Relaxed crystal structures

CdAl2GeAs4 (I-42m), relaxed in r2SCAN+rVV10:
{"group": "I-42m", "cell": {"a": 5.803, "c": 11.265}, "sites": [["Al", "4d", 0, 0.5, 0.25], ["Cd", "2a", 0, 0, 0], ["Ge", "2b", 0, 0, 0.5], ["As", "8i", 0.2356, 0.2356, 0.37]]}

CdGa2SiSb4 (I-42m), relaxed in r2SCAN+rVV10:
{"group": "I-42m", "cell": {"a": 6.202, "c": 12.141}, "sites": [["Ga", "4d", 0, 0.5, 0.25], ["Cd", "2a", 0, 0, 0], ["Si", "2b", 0, 0, 0.5], ["Sb", "8i", 0.2366, 0.2366, 0.3734]]}
